Relaxed surfaces of EuCoGe3 (I4mm)

Miller indices refer to the conventional cell with roughly a = 4.3 Å, c = 9.9 Å. A slab's termination, or an adsorbate's site, needn't be the most stable one. Unless it was free, the lattice is the bulk crystal's, which may come from another functional.

A (101) slab (8 Co, 8 Eu and 24 Ge atoms, net moment 0.1 μB), relaxed in r2SCAN with the first 18 atoms held:
40
Lattice="5.7766 0 0 -2.5942 7.9629 0 0 0 31.1813" pbc="T T F"
Ge 0.263 2.203 12.66
Ge 1.854 6.185 12.66
Ge 3.766 0.804 13.354
Ge -0.42 4.785 13.354
Co 1.84 1.573 14.258
Co 3.431 5.555 14.258
Ge 1.854 3.876 14.625
Ge -2.331 7.858 14.625
Eu 4.779 2.708 15.591
Eu 0.593 6.689 15.591
Ge 1.854 1.568 16.59
Ge 3.446 5.549 16.59
Ge 5.357 0.168 17.284
Ge 1.171 4.149 17.284
Co 3.431 0.937 18.189
Co -0.754 4.919 18.189
Ge 3.446 3.24 18.555
Ge -0.74 7.222 18.555
Eu 5.685 0.039 8.008
Ge 4.432 2.854 8.726
Ge 0.226 6.827 8.689
Ge 2.274 1.474 9.45
Ge 3.806 5.323 9.423
Co 0.274 2.179 10.333
Co 1.863 6.205 10.301
Ge 0.316 4.489 10.629
Ge 4.428 0.544 10.778
Eu 3.194 3.356 11.725
Eu -0.988 7.303 11.708
Eu 2.181 6.044 19.508
Eu 0.598 2.079 19.568
Ge 3.383 0.931 20.505
Ge -0.783 4.955 20.507
Ge 2.89 3.669 21.414
Ge -1.491 7.31 21.418
Co 4.968 0.35 22.035
Co 0.784 4.297 22.093
Ge 0.99 6.562 22.487
Ge -0.742 2.597 22.56
Eu 2.144 1.433 23.275

A (101) slab (4 Co, 4 Eu and 12 Ge atoms, net moment 0.6 μB), relaxed in r2SCAN with the first 8 atoms held:
20
Lattice="4.2876 0 0 -2.1438 5.3641 0 0 0 30.1818" pbc="T T F"
Ge 2.144 4.912 12.355
Co 2.144 2.838 13.259
Ge 0 1.997 13.625
Eu 0 5.146 14.591
Ge 2.144 2.854 15.591
Ge 0 1.261 16.285
Co 2.144 4.552 17.189
Ge 0 3.711 17.556
Ge 0 4.807 7.816
Ge 2.144 3.28 8.407
Co 2.144 1.181 9.338
Ge 0 0.31 9.701
Eu 0 3.413 10.748
Ge 2.144 1.141 11.667
Eu 2.144 1.495 18.509
Ge 2.144 4.573 19.509
Ge 0 2.956 20.22
Co 0 0.877 21.095
Ge 2.144 0.167 21.63
Eu 2.144 3.247 22.277

A (100) slab (10 Co, 10 Eu and 30 Ge atoms), relaxed in r2SCAN:
50
Lattice="8.5753 0 0 4.2876 9.8342 0 0 0 24.0353" pbc="T T F"
Ge 2.139 2.495 7.676
Ge 6.426 2.495 7.676
Ge 4.289 4.041 7.711
Ge 8.577 4.041 7.711
Ge 6.437 7.418 7.69
Ge 10.725 7.418 7.69
Eu 4.289 0.085 7.776
Eu 8.577 0.085 7.776
Co 4.296 6.398 7.858
Co 8.584 6.398 7.858
Co 2.141 1.585 9.889
Co 6.428 1.585 9.889
Ge 4.285 2.525 9.907
Ge 8.573 2.525 9.907
Eu 6.429 4.937 9.875
Eu 10.717 4.937 9.875
Ge 4.285 7.477 9.907
Ge 8.573 7.477 9.907
Ge 6.432 9.142 9.851
Ge 10.72 9.142 9.851
Eu 4.289 0.021 12.018
Eu 8.577 0.021 12.018
Ge 2.142 2.527 12.018
Ge 6.429 2.527 12.018
Ge 4.285 4.264 12.018
Ge 8.573 4.264 12.018
Co 4.286 6.526 12.018
Co 8.574 6.526 12.018
Ge 6.43 7.425 12.018
Ge 10.718 7.425 12.018
Co 2.141 1.585 14.146
Co 6.428 1.585 14.146
Ge 4.285 2.525 14.128
Ge 8.573 2.525 14.128
Ge 4.285 7.477 14.129
Ge 8.573 7.477 14.129
Eu 6.429 4.937 14.16
Eu 10.717 4.937 14.16
Ge 6.432 9.142 14.185
Ge 10.72 9.142 14.185
Co 4.296 6.398 16.178
Co 8.584 6.398 16.178
Eu 4.289 0.085 16.259
Eu 8.577 0.085 16.259
Ge 4.289 4.041 16.325
Ge 8.577 4.041 16.325
Ge 6.437 7.418 16.345
Ge 10.725 7.418 16.345
Ge 2.139 2.495 16.36
Ge 6.426 2.495 16.36

A (112) slab (8 Co, 8 Eu and 24 Ge atoms), relaxed in r2SCAN with the first 20 atoms held:
40
Lattice="8.3748 0 0 -0.4057 8.365 0 0 0 24.3895" pbc="T T F"
Co 5.316 1.185 10.311
Co 0.926 5.368 10.311
Ge 7.501 1.281 11.12
Eu 2.192 2.3 11.142
Ge 5.306 3.372 11.12
Ge 3.111 5.463 11.12
Eu 6.176 6.483 11.142
Ge 0.916 7.555 11.12
Ge 7.973 3.973 11.498
Ge 3.582 8.156 11.498
Co 0.234 0.246 12.891
Co 4.219 4.428 12.891
Ge 2.419 0.342 13.7
Eu 5.484 1.361 13.722
Ge 0.224 2.433 13.7
Ge 6.404 4.524 13.7
Eu 1.094 5.544 13.722
Ge 4.209 6.615 13.7
Ge 2.89 3.034 14.079
Ge 6.875 7.217 14.079
Co 2.06 2.168 7.911
Co 6.044 6.35 7.911
Ge 6.379 0.221 8.496
Ge 4.294 2.194 8.506
Ge 1.989 4.404 8.496
Ge -0.096 6.376 8.506
Ge 0.545 0.555 8.624
Eu 7.34 3.283 8.595
Ge 4.53 4.737 8.624
Eu 2.95 7.465 8.595
Co 7.462 3.437 15.523
Co 3.071 7.62 15.523
Eu 0.399 0.42 16.294
Ge 3.526 1.493 16.269
Ge 1.317 3.599 16.274
Eu 4.384 4.603 16.294
Ge 7.511 5.675 16.269
Ge 5.302 7.781 16.274
Ge 6.081 1.987 16.665
Ge 1.691 6.17 16.665

A (213) slab (8 Co, 8 Eu and 24 Ge atoms, net moment 1.3 μB), relaxed in r2SCAN with the first 15 atoms held:
40
Lattice="5.7766 0 0 1.5912 9.4545 0 0 0 28.2659" pbc="T T F"
Ge 6.36 8.652 12.211
Ge 1.266 0.759 12.26
Eu 4.191 2.211 12.695
Co 2.843 5.355 12.723
Ge 1.266 3.676 13.088
Ge 4.769 5.031 13.866
Ge 1.266 6.592 13.915
Co 1.252 1.734 14.379
Eu 4.191 8.045 14.35
Ge 5.452 0.055 14.743
Ge 3.177 1.41 15.521
Ge 5.452 2.971 15.571
Eu 2.599 4.424 16.006
Co 7.028 7.567 16.034
Ge 5.452 5.888 16.398
Eu 1.582 3.69 7.9
Co 6.011 6.653 7.945
Ge 4.448 4.847 8.052
Ge 2.539 6.531 8.547
Ge 4.461 8.127 8.951
Eu 7.318 9.408 9.44
Co 4.396 3.09 9.513
Ge 2.847 1.413 9.688
Ge 0.573 2.756 10.552
Ge 2.851 4.365 10.629
Eu 5.811 5.839 10.985
Co 4.42 8.979 11.109
Ge 2.866 7.289 11.417
Ge 3.166 7.217 17.204
Ge 5.45 8.796 17.216
Eu 1.011 0.806 17.486
Co 5.473 3.959 17.723
Ge 3.926 2.254 18.127
Ge 1.602 3.508 18.915
Ge 3.839 5.156 18.896
Co 3.918 0.258 19.337
Eu 6.782 6.62 19.321
Ge 3.84 8.101 19.656
Ge 0.171 0.1 20.352
Ge 2.288 1.525 20.442

A (102) slab (14 Co, 14 Eu and 42 Ge atoms, net moment 1.1 μB), relaxed in r2SCAN with the first 24 atoms held:
70
Lattice="8.5753 0 0 4.2876 13.0478 0 0 0 26.7983" pbc="T T F"
Ge 2.144 3.711 11.436
Ge 6.431 3.711 11.436
Co 4.288 0.301 11.564
Co 8.575 0.301 11.564
Ge 4.288 2.401 12.577
Ge 8.575 2.401 12.577
Eu 4.288 5.631 12.605
Eu 8.575 5.631 12.605
Ge 4.288 8.925 12.577
Ge 8.575 8.925 12.577
Ge 4.288 11.643 13.051
Ge 8.575 11.643 13.051
Co 6.431 8.234 13.18
Co 10.719 8.234 13.18
Eu 2.144 0.516 14.221
Eu 6.431 0.516 14.221
Ge 2.144 3.81 14.193
Ge 6.431 3.81 14.193
Ge 6.431 10.334 14.193
Ge 10.719 10.334 14.193
Ge 6.431 6.528 14.667
Ge 10.719 6.528 14.667
Co 4.288 3.119 14.796
Co 8.575 3.119 14.796
Ge 6.431 9.812 7.599
Ge 10.722 11.235 7.807
Ge 6.427 12.292 7.833
Eu 10.717 8.029 7.888
Ge 6.439 0.712 8.092
Co 4.374 10.542 8.37
Co 8.488 10.549 8.371
Ge 4.259 6.015 9.33
Ge 8.6 6.017 9.32
Eu 4.338 2.811 9.401
Eu 8.529 2.812 9.398
Ge 4.213 12.635 9.359
Ge 8.652 12.643 9.359
Ge 4.467 8.698 9.675
Ge 8.389 8.691 9.685
Co 2.141 5.466 10.037
Co 6.428 5.459 9.979
Ge 2.144 1.014 11.021
Ge 6.432 0.962 10.962
Ge 6.424 7.523 10.984
Ge 10.717 7.543 10.966
Eu 10.718 10.693 10.98
Eu 6.432 10.761 10.977
Ge 8.584 5.247 15.748
Ge 4.275 5.247 15.759
Eu 4.288 8.497 15.752
Eu 8.574 8.489 15.787
Ge 8.572 11.784 15.759
Ge 4.284 11.74 15.947
Ge 4.286 1.364 16.29
Ge 8.576 1.353 16.306
Co 6.448 11.077 16.431
Co 10.693 11.084 16.432
Eu 2.135 3.388 17.345
Eu 6.435 3.399 17.325
Ge 2.13 0.173 17.475
Ge 6.438 0.182 17.48
Ge 6.416 6.742 17.48
Ge 10.748 6.735 17.456
Co 4.294 6.037 17.931
Co 8.581 6.134 17.922
Ge 6.35 9.35 17.938
Ge 10.792 9.35 17.924
Eu 8.573 11.335 18.825
Ge 4.288 8.106 19.061
Ge 8.578 8.185 19.14

A (111) slab (16 Co, 16 Eu and 48 Ge atoms), relaxed in r2SCAN with the first 30 atoms held:
80
Lattice="10.7282 0 0 -3.4272 11.6329 0 0 0 26.7788" pbc="T T F"
Ge 5.593 1.648 11.294
Ge 3.879 7.464 11.294
Ge 9.365 1.179 11.806
Ge 8.508 4.087 11.806
Ge 7.651 6.995 11.806
Ge 6.794 9.903 11.806
Co 2.303 3.839 12.076
Co 0.589 9.656 12.076
Eu 1.708 0.503 12.542
Eu -0.005 6.32 12.542
Ge 0.229 3.228 12.742
Ge -1.485 9.045 12.742
Ge 4 2.759 13.254
Ge 3.144 5.667 13.254
Ge 2.287 8.575 13.254
Ge 1.43 11.484 13.254
Co 7.667 5.419 13.525
Co 5.953 11.236 13.525
Eu 7.072 2.084 13.991
Eu 5.359 7.9 13.991
Ge 5.593 4.808 14.191
Ge 3.879 10.625 14.191
Ge 10.221 1.431 14.703
Ge 9.365 4.339 14.703
Ge 8.508 7.247 14.703
Ge 7.651 10.156 14.703
Co 4.016 1.183 14.973
Co 2.303 7 14.973
Eu 1.708 3.664 15.44
Eu -0.005 9.48 15.44
Co 5.725 4.831 8.086
Co 4.011 10.647 8.086
Eu 5.352 1.616 8.286
Ge 3.505 4.22 8.301
Eu 3.638 7.432 8.286
Ge 1.791 10.037 8.301
Ge 8.477 0.949 8.923
Ge 7.639 3.788 8.915
Ge 6.763 6.766 8.923
Ge 5.925 9.605 8.915
Ge 0.071 0.007 9.445
Co 2.265 0.679 9.413
Ge -1.643 5.824 9.445
Co 0.551 6.495 9.413
Eu 0.016 3.171 9.669
Eu -1.698 8.987 9.669
Ge 3.145 2.616 10.297
Ge 2.346 5.352 10.314
Ge 1.431 8.433 10.297
Ge 0.633 11.168 10.314
Co 7.659 2.255 10.669
Co 5.945 8.071 10.669
Eu 5.354 4.741 11.134
Eu 3.64 10.557 11.134
Ge 1.939 0.571 15.664
Ge 0.225 6.388 15.664
Ge 5.658 0.09 16.183
Ge 4.805 2.997 16.178
Ge 3.945 5.907 16.183
Ge 3.092 8.813 16.178
Co 9.381 2.764 16.419
Co 7.667 8.581 16.419
Eu 7.059 5.242 16.951
Eu 5.346 11.059 16.951
Ge 7.363 2.172 17.226
Ge 5.65 7.989 17.226
Ge 0.344 1.705 17.592
Ge -0.502 4.577 17.584
Ge -1.37 7.521 17.592
Ge -2.216 10.393 17.584
Co 3.851 4.295 17.901
Co 2.137 10.112 17.901
Eu 3.257 0.962 18.362
Eu 1.543 6.779 18.362
Ge 1.763 3.682 18.558
Ge 0.049 9.499 18.558
Ge 6.322 0.499 18.835
Ge 5.583 3.011 18.836
Ge 4.609 6.315 18.835
Ge 3.869 8.828 18.836
